Relaxed structures: Pmc21 AlInN2(010) [wurtzite (10-10)] on Cm ScAl3N4(010) [wurtzite (11-20)]

3 cells of AlInN2(010) on 1 of ScAl3N4(010), with [001] along [001]; the film is strained by +4.2% and +2.5% in the plane and −2.0% along its normal. The learned potential PET-MAD placed the film on the substrate, for up to three pairs of terminations. DFT then relaxed up to 6 Å on each side of the interface, with the rest of the substrate held and the rest of the film rigid, and the same atoms of each slab alone.

The strained slab of Pmc21 AlInN2(010) [wurtzite (10-10)] alone (24 Al, 24 In and 48 N atoms), relaxed in r2SCAN+rVV10:
96
Lattice="5.592 0 0 0.0003 10.1111 0 0 0 33.6" pbc="T T F"
N 2.206 1.293 6.653
N 2.206 4.663 6.653
N 2.206 8.034 6.653
In 4.266 1.293 6.792
In 4.266 4.664 6.792
In 4.266 8.034 6.792
Al 1.682 2.978 7.345
Al 1.682 6.349 7.345
Al 1.682 9.719 7.345
N 5.33 2.979 7.554
N 5.33 6.349 7.554
N 5.33 9.719 7.554
N 2.559 2.978 9.122
N 2.56 6.348 9.122
N 2.56 9.719 9.122
Al 4.478 2.979 9.299
Al 4.478 6.349 9.299
Al 4.478 9.719 9.299
In 1.701 1.293 10.132
N 5.051 1.293 10.068
In 1.701 4.663 10.132
N 5.051 4.664 10.067
In 1.702 8.033 10.132
N 5.051 8.034 10.068
N 2.237 1.289 12.25
In 4.476 1.295 12.164
N 2.237 4.659 12.25
In 4.476 4.665 12.164
N 2.237 8.029 12.25
In 4.477 8.036 12.164
Al 1.681 2.977 13.069
Al 1.681 6.347 13.069
Al 1.681 9.718 13.069
N 5.342 2.986 13.201
N 5.343 6.356 13.201
N 5.343 9.727 13.201
N 2.546 2.985 14.755
N 2.547 6.355 14.755
N 2.547 9.726 14.755
Al 4.476 2.976 14.887
Al 4.476 6.347 14.887
Al 4.476 9.717 14.887
N 5.033 1.288 15.706
N 5.033 4.658 15.706
N 5.033 8.029 15.706
In 1.68 1.294 15.793
In 1.68 4.664 15.793
In 1.681 8.034 15.793
In 4.476 1.295 17.809
In 4.476 4.665 17.809
In 4.477 8.036 17.809
N 2.237 1.289 17.894
N 2.237 4.659 17.894
N 2.237 8.029 17.894
Al 1.681 2.977 18.714
Al 1.681 6.347 18.714
Al 1.681 9.718 18.714
N 5.342 2.986 18.845
N 5.343 6.356 18.845
N 5.343 9.727 18.845
N 2.546 2.985 20.4
N 2.547 6.355 20.4
N 2.547 9.726 20.4
Al 4.476 2.976 20.532
Al 4.476 6.347 20.532
Al 4.476 9.717 20.532
In 1.68 1.294 21.438
N 5.033 1.288 21.351
In 1.68 4.664 21.438
N 5.033 4.658 21.351
In 1.681 8.034 21.438
N 5.033 8.029 21.351
N 2.254 1.293 23.532
In 4.499 1.291 23.458
N 2.255 4.663 23.532
In 4.499 4.661 23.458
N 2.255 8.034 23.532
In 4.5 8.031 23.458
Al 1.681 2.978 24.291
Al 1.682 6.349 24.291
Al 1.682 9.719 24.291
N 5.353 2.977 24.482
N 5.353 6.347 24.482
N 5.353 9.718 24.482
N 2.528 2.978 26.045
N 2.528 6.348 26.045
N 2.528 9.719 26.045
Al 4.469 2.976 26.247
Al 4.469 6.346 26.247
Al 4.469 9.717 26.247
In 1.454 1.293 26.791
In 1.455 4.663 26.791
In 1.455 8.033 26.791
N 4.994 1.29 26.949
N 4.994 4.661 26.949
N 4.994 8.031 26.949
